Relaxed structures from a DFT study of the Ru vacancy at the coherent twin boundary on (10-12) in Ru (P63/mmc)

They can include metastable forms and reference structures, such as a clean host or a free molecule. Learned potentials proposed many of the starting structures, and made any amorphous part.

A guest at one site (Ru263), relaxed in r2SCAN:
263
Lattice="8.1128 -6.3332 0 8.1128 6.3332 0 0 0 34.8499" pbc="T T T"
Ru 2.705 -0.398 0.476
Ru 5.409 -0.398 0.481
Ru 8.113 -0.398 0.484
Ru 10.817 -0.398 0.484
Ru 13.521 -0.398 0.481
Ru 8.112 5.935 0.476
Ru 5.408 -4.145 1.004
Ru 8.114 -4.148 1
Ru 10.816 -4.148 1
Ru 5.409 2.189 1.004
Ru 8.112 2.182 0.998
Ru 10.818 2.182 0.998
Ru 4.055 -2.139 2.037
Ru 6.765 -2.139 2.045
Ru 12.165 -2.139 2.045
Ru 6.762 4.194 2.037
Ru 9.465 4.189 2.034
Ru 9.465 -2.128 2.06
Ru 1.352 0.461 2.585
Ru 4.055 0.453 2.575
Ru 6.763 0.452 2.587
Ru 9.465 0.456 2.59
Ru 12.167 0.452 2.587
Ru 14.875 0.453 2.575
Ru 5.405 -3.862 3.644
Ru 8.118 -3.855 3.643
Ru 10.812 -3.855 3.643
Ru 5.412 2.471 3.644
Ru 8.112 2.469 3.632
Ru 10.818 2.469 3.632
Ru 2.705 -1.273 4.124
Ru 5.405 -1.268 4.129
Ru 13.525 -1.268 4.129
Ru 8.112 5.06 4.124
Ru 8.113 -1.275 4.176
Ru 10.817 -1.275 4.176
Ru 1.352 0.719 5.205
Ru 4.052 0.733 5.21
Ru 6.76 0.713 5.221
Ru 9.465 0.716 5.239
Ru 12.169 0.713 5.221
Ru 14.878 0.733 5.21
Ru 6.779 -3.017 5.748
Ru 12.151 -3.017 5.748
Ru 9.465 3.299 5.737
Ru 4.037 -3.056 5.761
Ru 9.465 -3.02 5.773
Ru 6.78 3.277 5.761
Ru 2.71 -1.043 6.701
Ru 5.393 -1.049 6.689
Ru 13.537 -1.049 6.689
Ru 8.107 5.29 6.701
Ru 8.179 -1.011 6.801
Ru 10.751 -1.011 6.801
Ru 8.107 -4.658 7.332
Ru 2.71 1.675 7.332
Ru 5.395 1.701 7.34
Ru 8.134 1.653 7.341
Ru 10.796 1.653 7.341
Ru 13.535 1.701 7.34
Ru 4.058 -2.765 8.64
Ru 6.782 -2.734 8.64
Ru 9.465 -2.682 8.64
Ru 12.148 -2.734 8.64
Ru 1.352 -0.169 8.64
Ru 4.074 -0.166 8.64
Ru 6.719 -0.153 8.64
Ru 12.211 -0.153 8.64
Ru 14.856 -0.166 8.64
Ru 6.759 3.568 8.64
Ru 9.465 3.563 8.64
Ru 8.107 -4.658 9.948
Ru 2.71 1.675 9.948
Ru 5.395 1.701 9.939
Ru 8.134 1.653 9.938
Ru 10.796 1.653 9.938
Ru 13.535 1.701 9.939
Ru 8.179 -1.011 10.479
Ru 10.751 -1.011 10.479
Ru 2.71 -1.043 10.579
Ru 5.393 -1.049 10.59
Ru 13.537 -1.049 10.59
Ru 8.107 5.29 10.579
Ru 4.037 -3.056 11.518
Ru 6.779 -3.017 11.531
Ru 9.465 -3.02 11.506
Ru 12.151 -3.017 11.531
Ru 6.78 3.277 11.518
Ru 9.465 3.299 11.543
Ru 9.465 0.716 12.04
Ru 1.352 0.719 12.074
Ru 4.052 0.733 12.069
Ru 6.76 0.713 12.058
Ru 12.169 0.713 12.058
Ru 14.878 0.733 12.069
Ru 8.113 -1.275 13.104
Ru 10.817 -1.275 13.104
Ru 2.705 -1.273 13.155
Ru 5.405 -1.268 13.15
Ru 13.525 -1.268 13.15
Ru 8.112 5.06 13.155
Ru 5.405 -3.862 13.635
Ru 8.118 -3.855 13.637
Ru 10.812 -3.855 13.637
Ru 5.412 2.471 13.635
Ru 8.112 2.469 13.647
Ru 10.818 2.469 13.647
Ru 1.352 0.461 14.694
Ru 4.055 0.453 14.704
Ru 6.763 0.452 14.692
Ru 9.465 0.456 14.689
Ru 12.167 0.452 14.692
Ru 14.875 0.453 14.704
Ru 4.055 -2.139 15.242
Ru 6.765 -2.139 15.234
Ru 9.465 -2.128 15.219
Ru 12.165 -2.139 15.234
Ru 6.762 4.194 15.242
Ru 9.465 4.189 15.245
Ru 5.408 -4.145 16.276
Ru 8.114 -4.148 16.28
Ru 10.816 -4.148 16.28
Ru 5.409 2.189 16.276
Ru 8.112 2.182 16.281
Ru 10.818 2.182 16.281
Ru 2.705 -0.398 16.803
Ru 5.409 -0.398 16.798
Ru 8.113 -0.398 16.795
Ru 10.817 -0.398 16.795
Ru 13.521 -0.398 16.798
Ru 8.112 5.935 16.803
Ru 4.057 -2.418 17.869
Ru 6.761 -2.416 17.863
Ru 9.465 -2.417 17.86
Ru 12.169 -2.416 17.863
Ru 6.76 3.915 17.869
Ru 9.465 3.92 17.866
Ru 6.761 -5.001 18.387
Ru 9.465 -5 18.387
Ru 4.056 1.332 18.387
Ru 6.761 1.333 18.386
Ru 9.465 1.332 18.388
Ru 12.169 1.333 18.386
Ru 2.704 -0.677 19.429
Ru 5.409 -0.676 19.427
Ru 8.112 -0.677 19.426
Ru 10.818 -0.677 19.426
Ru 13.52 -0.676 19.427
Ru 8.114 5.656 19.429
Ru 5.409 -3.27 19.969
Ru 8.113 -3.269 19.967
Ru 10.817 -3.269 19.967
Ru 5.409 3.063 19.969
Ru 8.113 3.063 19.969
Ru 10.817 3.063 19.969
Ru 1.352 1.045 21.029
Ru 4.057 1.047 21.028
Ru 6.761 1.045 21.028
Ru 9.465 1.046 21.028
Ru 12.169 1.045 21.028
Ru 14.873 1.047 21.028
Ru 4.056 -1.543 21.525
Ru 6.761 -1.542 21.523
Ru 9.465 -1.543 21.522
Ru 12.169 -1.542 21.523
Ru 6.761 4.79 21.525
Ru 9.465 4.791 21.524
Ru 5.409 -3.532 22.604
Ru 8.113 -3.532 22.604
Ru 10.817 -3.532 22.604
Ru 5.408 2.801 22.604
Ru 8.113 2.8 22.605
Ru 10.817 2.8 22.605
Ru 8.113 -6.114 23.137
Ru 2.704 0.219 23.137
Ru 5.409 0.219 23.137
Ru 8.112 0.219 23.137
Ru 10.818 0.219 23.137
Ru 13.521 0.219 23.137
Ru 4.057 -1.779 24.108
Ru 6.761 -1.78 24.108
Ru 9.465 -1.78 24.106
Ru 12.169 -1.78 24.108
Ru 6.76 4.554 24.108
Ru 9.465 4.552 24.109
Ru 6.761 -4.506 24.752
Ru 9.465 -4.507 24.753
Ru 4.056 1.827 24.752
Ru 6.761 1.825 24.753
Ru 9.465 1.827 24.751
Ru 12.169 1.825 24.753
Ru 5.408 -2.653 26.065
Ru 8.114 -2.653 26.065
Ru 10.816 -2.653 26.065
Ru 2.704 -0.064 26.065
Ru 5.408 -0.063 26.065
Ru 8.113 -0.063 26.065
Ru 10.817 -0.063 26.065
Ru 13.522 -0.063 26.065
Ru 5.409 3.68 26.065
Ru 8.112 3.68 26.065
Ru 10.818 3.68 26.065
Ru 8.113 6.27 26.065
Ru 6.761 -4.506 27.377
Ru 9.465 -4.507 27.376
Ru 4.056 1.827 27.377
Ru 6.761 1.825 27.376
Ru 9.465 1.827 27.378
Ru 12.169 1.825 27.376
Ru 4.057 -1.779 28.021
Ru 6.761 -1.78 28.021
Ru 9.465 -1.78 28.023
Ru 12.169 -1.78 28.021
Ru 6.76 4.554 28.021
Ru 9.465 4.552 28.02
Ru 8.113 -6.114 28.992
Ru 2.704 0.219 28.992
Ru 5.409 0.219 28.992
Ru 8.112 0.219 28.992
Ru 10.818 0.219 28.992
Ru 13.521 0.219 28.992
Ru 5.409 -3.532 29.525
Ru 8.113 -3.532 29.526
Ru 10.817 -3.532 29.526
Ru 5.408 2.801 29.525
Ru 8.113 2.8 29.524
Ru 10.817 2.8 29.524
Ru 4.056 -1.543 30.604
Ru 6.761 -1.542 30.607
Ru 9.465 -1.543 30.607
Ru 12.169 -1.542 30.607
Ru 6.761 4.79 30.604
Ru 9.465 4.791 30.605
Ru 1.352 1.045 31.1
Ru 4.057 1.047 31.101
Ru 6.761 1.045 31.101
Ru 9.465 1.046 31.101
Ru 12.169 1.045 31.101
Ru 14.873 1.047 31.101
Ru 5.409 -3.27 32.16
Ru 8.113 -3.269 32.162
Ru 10.817 -3.269 32.162
Ru 5.409 3.063 32.16
Ru 8.113 3.063 32.16
Ru 10.817 3.063 32.16
Ru 2.704 -0.677 32.701
Ru 5.409 -0.676 32.703
Ru 8.112 -0.677 32.704
Ru 10.818 -0.677 32.704
Ru 13.52 -0.676 32.703
Ru 8.114 5.656 32.701
Ru 6.761 -5.001 33.742
Ru 9.465 -5 33.743
Ru 4.056 1.332 33.742
Ru 6.761 1.333 33.743
Ru 9.465 1.332 33.741
Ru 12.169 1.333 33.743
Ru 4.057 -2.418 34.26
Ru 6.761 -2.416 34.266
Ru 9.465 -2.417 34.269
Ru 12.169 -2.416 34.266
Ru 6.76 3.915 34.26
Ru 9.465 3.92 34.263

A guest at one site (Ru263), relaxed in r2SCAN:
263
Lattice="8.1128 -6.3332 0 8.1128 6.3332 0 0 0 34.8499" pbc="T T T"
Ru 2.704 -0.4 0.458
Ru 5.407 -0.396 0.461
Ru 8.111 -0.398 0.46
Ru 10.819 -0.398 0.46
Ru 13.523 -0.396 0.461
Ru 8.113 5.933 0.458
Ru 5.409 -4.146 0.982
Ru 8.112 -4.147 0.977
Ru 10.818 -4.147 0.977
Ru 5.408 2.188 0.982
Ru 8.112 2.185 0.978
Ru 10.818 2.185 0.978
Ru 4.056 -2.139 2.018
Ru 6.757 -2.138 2.016
Ru 9.465 -2.139 2.014
Ru 12.172 -2.138 2.016
Ru 6.762 4.194 2.018
Ru 9.465 4.198 2.022
Ru 1.352 0.456 2.559
Ru 4.058 0.459 2.568
Ru 6.759 0.455 2.561
Ru 9.465 0.458 2.557
Ru 12.171 0.455 2.561
Ru 14.872 0.459 2.568
Ru 5.408 -3.858 3.622
Ru 8.111 -3.861 3.608
Ru 10.819 -3.861 3.608
Ru 5.41 2.475 3.622
Ru 8.114 2.472 3.616
Ru 10.816 2.472 3.616
Ru 2.706 -1.271 4.111
Ru 5.407 -1.268 4.11
Ru 8.112 -1.269 4.098
Ru 10.818 -1.269 4.098
Ru 13.523 -1.268 4.11
Ru 8.111 5.062 4.111
Ru 1.352 0.726 5.188
Ru 4.051 0.727 5.202
Ru 6.765 0.715 5.199
Ru 9.465 0.725 5.185
Ru 12.165 0.715 5.199
Ru 14.879 0.727 5.202
Ru 4.052 -3.038 5.728
Ru 6.766 -3.031 5.731
Ru 9.465 -3.044 5.693
Ru 12.164 -3.031 5.731
Ru 6.765 3.295 5.728
Ru 9.465 3.311 5.733
Ru 2.699 -1.033 6.692
Ru 5.404 -1.039 6.693
Ru 8.116 -1.035 6.674
Ru 10.814 -1.035 6.674
Ru 13.526 -1.039 6.693
Ru 8.118 5.3 6.692
Ru 8.131 -4.643 7.306
Ru 2.686 1.69 7.306
Ru 5.408 1.689 7.335
Ru 8.117 1.684 7.335
Ru 10.813 1.684 7.335
Ru 13.522 1.689 7.335
Ru 4.087 -2.752 8.64
Ru 6.799 -2.748 8.64
Ru 12.13 -2.748 8.64
Ru 9.465 -0.253 8.64
Ru 4.057 -0.157 8.64
Ru 6.773 -0.174 8.64
Ru 12.157 -0.174 8.64
Ru 14.873 -0.157 8.64
Ru 1.352 -0.147 8.64
Ru 6.73 3.581 8.64
Ru 9.465 3.584 8.64
Ru 5.408 1.689 9.944
Ru 8.117 1.684 9.944
Ru 10.813 1.684 9.944
Ru 13.522 1.689 9.944
Ru 8.131 -4.643 9.974
Ru 2.686 1.69 9.974
Ru 2.699 -1.033 10.588
Ru 5.404 -1.039 10.586
Ru 8.116 -1.035 10.605
Ru 10.814 -1.035 10.605
Ru 13.526 -1.039 10.586
Ru 8.118 5.3 10.588
Ru 6.766 -3.031 11.549
Ru 12.164 -3.031 11.549
Ru 9.465 3.311 11.547
Ru 4.052 -3.038 11.551
Ru 9.465 -3.044 11.586
Ru 6.765 3.295 11.551
Ru 1.352 0.726 12.091
Ru 4.051 0.727 12.078
Ru 6.765 0.715 12.081
Ru 9.465 0.725 12.094
Ru 12.165 0.715 12.081
Ru 14.879 0.727 12.078
Ru 2.706 -1.271 13.168
Ru 5.407 -1.268 13.169
Ru 8.112 -1.269 13.181
Ru 10.818 -1.269 13.181
Ru 13.523 -1.268 13.169
Ru 8.111 5.062 13.168
Ru 5.408 -3.858 13.657
Ru 8.111 -3.861 13.671
Ru 10.819 -3.861 13.671
Ru 5.41 2.475 13.657
Ru 8.114 2.472 13.664
Ru 10.816 2.472 13.664
Ru 1.352 0.456 14.72
Ru 4.058 0.459 14.711
Ru 6.759 0.455 14.718
Ru 9.465 0.458 14.722
Ru 12.171 0.455 14.718
Ru 14.872 0.459 14.711
Ru 4.056 -2.139 15.261
Ru 6.757 -2.138 15.263
Ru 9.465 -2.139 15.265
Ru 12.172 -2.138 15.263
Ru 6.762 4.194 15.261
Ru 9.465 4.198 15.257
Ru 5.409 -4.146 16.297
Ru 8.112 -4.147 16.302
Ru 10.818 -4.147 16.302
Ru 5.408 2.188 16.297
Ru 8.112 2.185 16.301
Ru 10.818 2.185 16.301
Ru 2.704 -0.4 16.821
Ru 5.407 -0.396 16.818
Ru 8.111 -0.398 16.819
Ru 10.819 -0.398 16.819
Ru 13.523 -0.396 16.818
Ru 8.113 5.933 16.821
Ru 4.057 -2.415 17.883
Ru 6.76 -2.417 17.887
Ru 9.465 -2.416 17.886
Ru 12.17 -2.417 17.887
Ru 6.76 3.918 17.883
Ru 9.465 3.917 17.884
Ru 6.76 -5.001 18.404
Ru 9.465 -5.002 18.405
Ru 4.057 1.333 18.404
Ru 6.76 1.333 18.404
Ru 9.465 1.336 18.4
Ru 12.17 1.333 18.404
Ru 2.705 -0.676 19.443
Ru 5.408 -0.676 19.443
Ru 8.113 -0.676 19.443
Ru 10.817 -0.676 19.443
Ru 13.522 -0.676 19.443
Ru 8.113 5.657 19.443
Ru 5.409 -3.27 19.983
Ru 8.113 -3.27 19.983
Ru 10.817 -3.27 19.983
Ru 5.408 3.063 19.983
Ru 8.113 3.064 19.982
Ru 10.817 3.064 19.982
Ru 1.352 1.046 21.04
Ru 4.056 1.045 21.041
Ru 6.761 1.046 21.04
Ru 9.465 1.045 21.04
Ru 12.169 1.046 21.04
Ru 14.873 1.045 21.041
Ru 4.057 -1.543 21.534
Ru 6.761 -1.544 21.535
Ru 9.465 -1.543 21.535
Ru 12.169 -1.544 21.535
Ru 6.761 4.79 21.534
Ru 9.465 4.79 21.535
Ru 5.409 -3.533 22.614
Ru 8.113 -3.533 22.614
Ru 10.817 -3.533 22.614
Ru 5.408 2.8 22.614
Ru 8.113 2.8 22.613
Ru 10.817 2.8 22.613
Ru 8.113 -6.114 23.145
Ru 2.704 0.219 23.145
Ru 5.408 0.219 23.145
Ru 8.113 0.219 23.145
Ru 10.817 0.219 23.145
Ru 13.521 0.219 23.145
Ru 4.056 -1.779 24.114
Ru 6.76 -1.778 24.114
Ru 9.465 -1.779 24.114
Ru 12.169 -1.778 24.114
Ru 6.761 4.554 24.114
Ru 9.465 4.555 24.114
Ru 6.761 -4.509 24.755
Ru 9.465 -4.507 24.754
Ru 4.056 1.825 24.755
Ru 6.761 1.826 24.754
Ru 9.465 1.825 24.755
Ru 12.169 1.826 24.754
Ru 5.409 -2.656 26.065
Ru 8.113 -2.656 26.065
Ru 10.817 -2.656 26.065
Ru 2.704 -0.067 26.065
Ru 5.409 -0.067 26.065
Ru 8.113 -0.067 26.065
Ru 10.817 -0.067 26.065
Ru 13.521 -0.067 26.065
Ru 5.408 3.677 26.065
Ru 8.113 3.678 26.065
Ru 10.817 3.678 26.065
Ru 8.113 6.267 26.065
Ru 6.761 -4.509 27.374
Ru 9.465 -4.507 27.375
Ru 4.056 1.825 27.374
Ru 6.761 1.826 27.375
Ru 9.465 1.825 27.374
Ru 12.169 1.826 27.375
Ru 4.056 -1.779 28.015
Ru 6.76 -1.778 28.016
Ru 9.465 -1.779 28.015
Ru 12.169 -1.778 28.016
Ru 6.761 4.554 28.015
Ru 9.465 4.555 28.015
Ru 8.113 -6.114 28.984
Ru 2.704 0.219 28.984
Ru 5.408 0.219 28.984
Ru 8.113 0.219 28.984
Ru 10.817 0.219 28.984
Ru 13.521 0.219 28.984
Ru 5.409 -3.533 29.515
Ru 8.113 -3.533 29.516
Ru 10.817 -3.533 29.516
Ru 5.408 2.8 29.515
Ru 8.113 2.8 29.516
Ru 10.817 2.8 29.516
Ru 4.057 -1.543 30.595
Ru 6.761 -1.544 30.594
Ru 9.465 -1.543 30.595
Ru 12.169 -1.544 30.594
Ru 6.761 4.79 30.595
Ru 9.465 4.79 30.595
Ru 1.352 1.046 31.089
Ru 4.056 1.045 31.088
Ru 6.761 1.046 31.09
Ru 9.465 1.045 31.089
Ru 12.169 1.046 31.09
Ru 14.873 1.045 31.088
Ru 5.409 -3.27 32.146
Ru 8.113 -3.27 32.146
Ru 10.817 -3.27 32.146
Ru 5.408 3.063 32.146
Ru 8.113 3.064 32.147
Ru 10.817 3.064 32.147
Ru 2.705 -0.676 32.686
Ru 5.408 -0.676 32.686
Ru 8.113 -0.676 32.686
Ru 10.817 -0.676 32.686
Ru 13.522 -0.676 32.686
Ru 8.113 5.657 32.686
Ru 6.76 -5.001 33.725
Ru 9.465 -5.002 33.724
Ru 4.057 1.333 33.725
Ru 6.76 1.333 33.725
Ru 9.465 1.336 33.729
Ru 12.17 1.333 33.725
Ru 4.057 -2.415 34.246
Ru 6.76 -2.417 34.243
Ru 9.465 -2.416 34.243
Ru 12.17 -2.417 34.243
Ru 6.76 3.918 34.246
Ru 9.465 3.917 34.245

A guest at one site (Ru263), relaxed in r2SCAN:
263
Lattice="8.1128 -6.3332 0 8.1128 6.3332 0 0 0 34.8499" pbc="T T T"
Ru 2.704 -0.419 0.474
Ru 5.408 -0.418 0.474
Ru 8.113 -0.42 0.471
Ru 10.817 -0.418 0.474
Ru 13.521 -0.419 0.474
Ru 8.113 5.921 0.481
Ru 5.409 -4.169 0.993
Ru 8.113 -4.169 0.992
Ru 10.817 -4.169 0.993
Ru 5.41 2.163 0.987
Ru 8.113 2.168 0.994
Ru 10.816 2.163 0.987
Ru 4.062 -2.162 2.03
Ru 6.764 -2.165 2.03
Ru 9.462 -2.165 2.03
Ru 12.164 -2.162 2.03
Ru 6.76 4.175 2.027
Ru 9.465 4.175 2.027
Ru 1.351 0.434 2.583
Ru 4.06 0.433 2.574
Ru 6.76 0.427 2.571
Ru 9.466 0.427 2.571
Ru 12.166 0.433 2.574
Ru 14.875 0.434 2.583
Ru 5.406 -3.887 3.63
Ru 8.113 -3.881 3.641
Ru 10.82 -3.887 3.63
Ru 8.113 2.445 3.627
Ru 5.412 2.455 3.625
Ru 10.813 2.455 3.625
Ru 2.703 -1.287 4.122
Ru 5.425 -1.31 4.143
Ru 8.113 -1.287 4.123
Ru 10.801 -1.31 4.143
Ru 13.523 -1.287 4.122
Ru 8.113 5.034 4.126
Ru 1.326 0.674 5.232
Ru 4.062 0.7 5.198
Ru 6.76 0.695 5.209
Ru 9.466 0.695 5.209
Ru 12.164 0.7 5.198
Ru 14.9 0.674 5.232
Ru 4.046 -3.051 5.714
Ru 6.778 -3.089 5.747
Ru 9.448 -3.089 5.747
Ru 12.18 -3.051 5.714
Ru 6.755 3.274 5.714
Ru 9.471 3.274 5.714
Ru 5.418 -1.081 6.704
Ru 8.113 -1.098 6.7
Ru 10.807 -1.081 6.704
Ru 2.701 -1.044 6.698
Ru 13.525 -1.044 6.698
Ru 8.113 5.254 6.681
Ru 2.718 1.712 7.333
Ru 5.387 1.706 7.343
Ru 8.113 1.707 7.348
Ru 10.839 1.706 7.343
Ru 13.508 1.712 7.333
Ru 4.054 -2.735 8.64
Ru 12.171 -2.735 8.64
Ru 4.081 -0.152 8.624
Ru 12.145 -0.152 8.624
Ru 1.306 -0.071 8.576
Ru 6.758 -0.139 8.628
Ru 9.468 -0.139 8.628
Ru 14.92 -0.071 8.576
Ru 6.779 -2.713 8.685
Ru 9.447 -2.713 8.685
Ru 6.762 3.619 8.651
Ru 9.463 3.619 8.651
Ru 8.113 -4.651 9.946
Ru 2.696 1.714 9.942
Ru 13.529 1.714 9.942
Ru 5.407 1.702 9.954
Ru 8.113 1.708 9.95
Ru 10.818 1.702 9.954
Ru 2.676 -0.997 10.539
Ru 13.549 -0.997 10.539
Ru 5.415 -1.025 10.574
Ru 8.113 -1.012 10.584
Ru 10.811 -1.025 10.574
Ru 8.113 5.345 10.552
Ru 4.05 -3.006 11.543
Ru 12.176 -3.006 11.543
Ru 6.763 3.331 11.538
Ru 9.463 3.331 11.538
Ru 6.763 -3.01 11.554
Ru 9.463 -3.01 11.554
Ru 1.349 0.739 12.08
Ru 4.054 0.744 12.073
Ru 6.76 0.744 12.085
Ru 9.465 0.744 12.085
Ru 12.172 0.744 12.073
Ru 14.877 0.739 12.08
Ru 2.704 -1.246 13.138
Ru 13.522 -1.246 13.138
Ru 8.113 5.078 13.148
Ru 5.408 -1.251 13.151
Ru 10.818 -1.251 13.151
Ru 8.113 -1.248 13.163
Ru 5.411 2.491 13.649
Ru 8.113 2.496 13.646
Ru 10.815 2.491 13.649
Ru 5.406 -3.841 13.654
Ru 8.113 -3.838 13.656
Ru 10.819 -3.841 13.654
Ru 1.353 0.472 14.709
Ru 4.055 0.472 14.708
Ru 6.76 0.472 14.713
Ru 9.466 0.472 14.713
Ru 12.17 0.472 14.708
Ru 14.873 0.472 14.709
Ru 4.055 -2.119 15.248
Ru 12.171 -2.119 15.248
Ru 6.762 4.212 15.248
Ru 9.464 4.212 15.248
Ru 6.758 -2.123 15.253
Ru 9.467 -2.123 15.253
Ru 5.408 -4.13 16.289
Ru 8.113 -4.132 16.29
Ru 10.817 -4.13 16.289
Ru 5.408 2.204 16.285
Ru 8.113 2.201 16.291
Ru 10.817 2.204 16.285
Ru 2.704 -0.382 16.806
Ru 5.407 -0.383 16.808
Ru 8.113 -0.379 16.808
Ru 10.818 -0.383 16.808
Ru 13.521 -0.382 16.806
Ru 8.113 5.95 16.807
Ru 4.056 -2.405 17.876
Ru 6.761 -2.404 17.876
Ru 9.465 -2.404 17.876
Ru 12.17 -2.405 17.876
Ru 6.76 3.929 17.874
Ru 9.465 3.929 17.874
Ru 6.761 -4.989 18.396
Ru 9.465 -4.989 18.396
Ru 4.057 1.344 18.396
Ru 6.761 1.343 18.396
Ru 9.465 1.343 18.396
Ru 12.169 1.344 18.396
Ru 2.704 -0.666 19.434
Ru 5.409 -0.665 19.434
Ru 8.113 -0.665 19.436
Ru 10.817 -0.665 19.434
Ru 13.521 -0.666 19.434
Ru 8.113 5.668 19.434
Ru 5.408 -3.26 19.976
Ru 8.113 -3.258 19.975
Ru 10.817 -3.26 19.976
Ru 5.408 3.074 19.974
Ru 8.113 3.074 19.975
Ru 10.817 3.074 19.974
Ru 1.352 1.054 21.033
Ru 4.056 1.054 21.034
Ru 6.761 1.054 21.034
Ru 9.465 1.054 21.034
Ru 12.17 1.054 21.034
Ru 14.873 1.054 21.033
Ru 4.057 -1.536 21.53
Ru 6.761 -1.536 21.53
Ru 9.465 -1.536 21.53
Ru 12.169 -1.536 21.53
Ru 6.761 4.797 21.529
Ru 9.465 4.797 21.529
Ru 5.408 -3.526 22.609
Ru 8.113 -3.526 22.61
Ru 10.817 -3.526 22.609
Ru 5.408 2.807 22.609
Ru 8.113 2.807 22.608
Ru 10.817 2.807 22.609
Ru 8.113 -6.108 23.138
Ru 2.704 0.224 23.14
Ru 5.409 0.225 23.138
Ru 8.113 0.223 23.14
Ru 10.817 0.225 23.138
Ru 13.522 0.224 23.14
Ru 4.056 -1.775 24.112
Ru 6.76 -1.775 24.112
Ru 9.465 -1.775 24.112
Ru 12.169 -1.775 24.112
Ru 6.761 4.558 24.112
Ru 9.465 4.558 24.112
Ru 6.761 -4.509 24.756
Ru 9.465 -4.509 24.756
Ru 4.056 1.824 24.756
Ru 6.761 1.825 24.755
Ru 9.465 1.825 24.755
Ru 12.169 1.824 24.756
Ru 5.409 -2.657 26.063
Ru 8.113 -2.656 26.063
Ru 10.817 -2.657 26.063
Ru 2.704 -0.067 26.064
Ru 5.409 -0.067 26.068
Ru 8.113 -0.067 26.065
Ru 10.817 -0.067 26.068
Ru 13.521 -0.067 26.064
Ru 5.409 3.677 26.063
Ru 8.113 3.677 26.063
Ru 10.817 3.677 26.063
Ru 8.113 6.266 26.068
Ru 6.76 -4.511 27.377
Ru 9.465 -4.511 27.377
Ru 4.056 1.821 27.377
Ru 6.761 1.821 27.377
Ru 9.465 1.821 27.377
Ru 12.17 1.821 27.377
Ru 4.056 -1.79 28.02
Ru 6.761 -1.79 28.02
Ru 9.465 -1.79 28.02
Ru 12.169 -1.79 28.02
Ru 6.761 4.544 28.02
Ru 9.465 4.544 28.02
Ru 8.113 -6.124 28.988
Ru 2.704 0.209 28.988
Ru 5.409 0.208 28.986
Ru 8.113 0.209 28.988
Ru 10.817 0.208 28.986
Ru 13.521 0.209 28.988
Ru 5.409 -3.545 29.521
Ru 8.113 -3.544 29.521
Ru 10.817 -3.545 29.521
Ru 5.409 2.789 29.522
Ru 8.113 2.788 29.52
Ru 10.817 2.789 29.522
Ru 4.056 -1.557 30.601
Ru 6.761 -1.557 30.601
Ru 9.465 -1.557 30.601
Ru 12.17 -1.557 30.601
Ru 6.761 4.777 30.602
Ru 9.465 4.777 30.602
Ru 1.353 1.03 31.096
Ru 4.056 1.031 31.096
Ru 6.761 1.03 31.095
Ru 9.465 1.03 31.095
Ru 12.17 1.031 31.096
Ru 14.873 1.03 31.096
Ru 5.408 -3.284 32.156
Ru 8.113 -3.284 32.154
Ru 10.818 -3.284 32.156
Ru 5.409 3.049 32.154
Ru 8.113 3.049 32.155
Ru 10.817 3.049 32.154
Ru 2.704 -0.691 32.698
Ru 5.409 -0.693 32.697
Ru 8.113 -0.689 32.698
Ru 10.817 -0.693 32.697
Ru 13.522 -0.691 32.698
Ru 8.113 5.641 32.698
Ru 6.76 -5.019 33.735
Ru 9.465 -5.019 33.735
Ru 4.057 1.314 33.734
Ru 6.761 1.313 33.732
Ru 9.464 1.313 33.732
Ru 12.169 1.314 33.734
Ru 4.057 -2.436 34.255
Ru 6.76 -2.437 34.255
Ru 9.466 -2.437 34.255
Ru 12.169 -2.436 34.255
Ru 6.761 3.896 34.255
Ru 9.464 3.896 34.255
